Relaxed surfaces of BaSrSi2N4 (Pbcm)

Miller indices refer to the conventional cell with roughly a = 11.2 Å, b = 7.4 Å, c = 5.6 Å. A slab's termination, or an adsorbate's site, needn't be the most stable one. Unless it was free, the lattice is the bulk crystal's, which may come from another functional.

A (100) slab (4 Ba, 16 N, 8 Si and 4 Sr atoms), relaxed in r2SCAN+rVV10:
32
Lattice="5.5421 0 0 0 7.4014 0 0 0 25.0855" pbc="T T F"
Ba 4.157 0.365 7.957
Ba 1.386 3.335 7.957
N 1.386 0.68 8.692
N 4.157 3.02 8.692
N 0 5.551 8.713
N 2.771 5.551 8.713
Si 4.157 4.704 9.235
Si 1.386 6.398 9.235
Si 1.386 1.058 10.428
Si 4.157 2.642 10.428
N 0 1.85 11.038
N 2.771 1.85 11.038
N 4.157 4.328 10.972
N 1.386 6.774 10.972
Sr 1.386 4.235 11.652
Sr 4.157 6.868 11.652
Sr 1.386 0.534 13.433
Sr 4.157 3.167 13.433
N 0 5.551 14.047
N 2.771 5.551 14.047
N 4.157 0.627 14.113
N 1.386 3.074 14.113
Si 1.386 4.759 14.657
Si 4.157 6.343 14.657
Si 4.157 1.003 15.851
Si 1.386 2.698 15.851
N 0 1.85 16.373
N 2.771 1.85 16.373
N 1.386 4.381 16.393
N 4.157 6.721 16.393
Ba 4.157 4.066 17.129
Ba 1.386 7.036 17.129

A (100) slab (8 Ba, 32 N, 16 Si and 8 Sr atoms), relaxed in r2SCAN+rVV10 with the first 36 atoms held:
64
Lattice="5.5421 0 0 0 7.4014 0 0 0 36.2758" pbc="T T F"
Sr 1.386 4.198 11.64
Sr 4.157 6.904 11.64
Sr 1.386 0.498 13.446
Sr 4.157 3.203 13.446
N 4.157 0.644 14.102
N 1.386 3.057 14.102
N 0 5.551 14.07
N 2.771 5.551 14.07
Si 1.386 4.746 14.666
Si 4.157 6.356 14.666
Si 4.157 1.039 15.825
Si 1.386 2.662 15.825
N 0 1.85 16.413
N 2.771 1.85 16.413
N 1.386 4.337 16.389
N 4.157 6.765 16.389
Ba 4.157 4.182 17.185
Ba 1.386 6.92 17.185
Ba 4.157 0.482 19.09
Ba 1.386 3.219 19.09
N 1.386 0.637 19.887
N 4.157 3.064 19.887
N 0 5.551 19.862
N 2.771 5.551 19.862
Si 4.157 4.74 20.451
Si 1.386 6.362 20.451
Si 1.386 1.045 21.61
Si 4.157 2.655 21.61
N 0 1.85 22.206
N 2.771 1.85 22.206
N 4.157 4.345 22.174
N 1.386 6.757 22.174
Sr 1.386 4.198 22.83
Sr 4.157 6.904 22.83
Sr 1.386 0.498 24.636
Sr 4.157 3.203 24.636
Ba 4.157 0.365 7.951
Ba 1.386 3.336 7.951
N 1.386 0.679 8.69
N 4.157 3.022 8.69
N 0 5.551 8.709
N 2.771 5.551 8.709
Si 4.157 4.706 9.234
Si 1.386 6.396 9.234
Si 1.386 1.055 10.425
Si 4.157 2.646 10.425
N 0 1.85 11.03
N 2.771 1.85 11.03
N 4.157 4.33 10.971
N 1.386 6.772 10.971
N 0 5.551 25.246
N 2.771 5.551 25.246
N 4.157 0.63 25.304
N 1.386 3.071 25.304
Si 1.386 4.756 25.85
Si 4.157 6.346 25.85
Si 4.157 1.005 27.042
Si 1.386 2.696 27.042
N 0 1.85 27.566
N 2.771 1.85 27.566
N 1.386 4.379 27.586
N 4.157 6.723 27.586
Ba 4.157 4.065 28.325
Ba 1.386 7.037 28.325
